Relaxed structures: Im-3m Li(100) on I41/amd MoB(001)

4 cells of Li(100) on 5 of MoB(001), with [010] along [2-10]; the film is strained by +0.2% and +0.2% in the plane and −0.3% along its normal. The learned potential PET-MAD placed the film on the substrate, for up to three pairs of terminations. DFT then relaxed up to 6 Å on each side of the interface, with the rest of the substrate held and the rest of the film rigid, and the same atoms of each slab alone.

The interface (B30Li28Mo30), relaxed in r2SCAN+rVV10:
88
Lattice="3.115 6.2301 0 -6.2301 3.115 0 0 0 35.84" pbc="T T F"
B -4.672 3.119 6.942
B -1.557 3.119 6.942
B 1.558 3.119 6.942
B -1.557 6.234 6.942
B 1.558 6.234 6.942
Mo -3.115 1.559 7.271
Mo 0 1.559 7.271
Mo -3.116 4.674 7.271
Mo 0 4.674 7.271
Mo -3.115 7.789 7.271
Mo -4.673 3.115 9.172
Mo -1.558 3.115 9.172
Mo 1.557 3.115 9.172
Mo -1.558 6.23 9.172
Mo 1.557 6.23 9.172
B -0.002 1.557 9.804
B -3.117 4.672 9.804
B -0.002 4.672 9.804
B -3.117 7.787 9.804
B -0.002 7.787 9.804
B -1.559 1.558 10.876
B -4.674 4.673 10.876
B -1.559 4.673 10.876
B 1.556 4.673 10.876
B -1.559 7.788 10.876
Mo -0.001 0.002 11.575
Mo -3.116 3.117 11.575
Mo -0.001 3.117 11.575
Mo -3.116 6.232 11.575
Mo -0.001 6.232 11.575
Mo -4.674 4.675 13.341
Mo -1.556 4.675 13.35
Mo 1.555 4.675 13.349
Mo -1.558 7.787 13.344
Mo -1.559 1.559 13.351
B -3.11 3.117 14.056
B -0.003 3.116 14.06
B -3.114 6.232 14.058
B 0 6.232 14.063
B 3.108 6.232 14.057
B -3.114 1.557 15.107
B -0.003 1.56 15.106
B -3.116 4.676 15.108
B -0.002 4.673 15.109
B -3.114 7.788 15.109
Mo -4.671 3.115 15.75
Mo -1.558 3.12 15.796
Mo 1.556 3.121 15.769
Mo -1.556 6.227 15.783
Mo 1.553 6.23 15.795
Mo 0.011 1.555 17.591
Mo -3.131 4.675 17.625
Mo 0.005 4.673 17.635
Mo -3.107 7.792 17.622
Mo -0.013 7.79 17.614
B -4.671 3.116 18.002
B -1.57 3.1 18.139
B 1.567 3.136 18.051
B -1.578 6.208 18.089
B 1.583 6.252 18.137
Li -1.579 1.596 19.878
Li -5.882 3.051 19.887
Li -1.403 4.462 19.923
Li -3.198 6.267 19.854
Li 0.676 2.605 20.028
Li -3.503 3.262 19.963
Li 1.295 5.06 20.055
Li -0.869 6.885 20.101
Li -3.828 4.878 22.414
Li -2.443 7.999 22.425
Li -0.714 3.441 22.478
Li 0.798 6.622 22.511
Li 0.012 1.064 24.438
Li -3.103 2.621 24.438
Li 1.57 4.179 24.438
Li -1.545 5.736 24.438
Li -0.767 3.402 26.118
Li -3.882 4.959 26.118
Li 0.79 6.517 26.118
Li -2.325 8.074 26.118
Li 0.013 1.069 27.787
Li -3.102 2.627 27.787
Li 1.57 4.184 27.787
Li -1.545 5.742 27.787
Li -0.767 3.405 29.631
Li -3.882 4.963 29.631
Li 0.79 6.521 29.631
Li -2.325 8.078 29.631

The strained slab of Im-3m Li(100) alone (Li28), relaxed in r2SCAN+rVV10:
28
Lattice="3.115 6.2301 0 -6.2301 3.115 0 0 0 24" pbc="T T F"
Li -0.732 3.381 6.345
Li -3.847 4.939 6.345
Li 0.826 6.496 6.345
Li -2.289 8.053 6.345
Li 0.047 1.044 8.258
Li -3.068 2.601 8.258
Li 1.605 4.159 8.258
Li -1.51 5.716 8.258
Li -0.732 3.379 10.08
Li -3.847 4.937 10.08
Li 0.826 6.494 10.08
Li -2.289 8.052 10.08
Li 0.047 1.042 12.001
Li -3.068 2.6 12.001
Li 1.605 4.157 12.001
Li -1.51 5.715 12.001
Li -0.732 3.38 13.681
Li -3.847 4.938 13.681
Li 0.825 6.495 13.681
Li -2.29 8.053 13.681
Li 0.048 1.047 15.349
Li -3.067 2.605 15.349
Li 1.605 4.163 15.349
Li -1.51 5.72 15.349
Li -0.732 3.384 17.194
Li -3.848 4.941 17.194
Li 0.825 6.499 17.194
Li -2.29 8.056 17.194
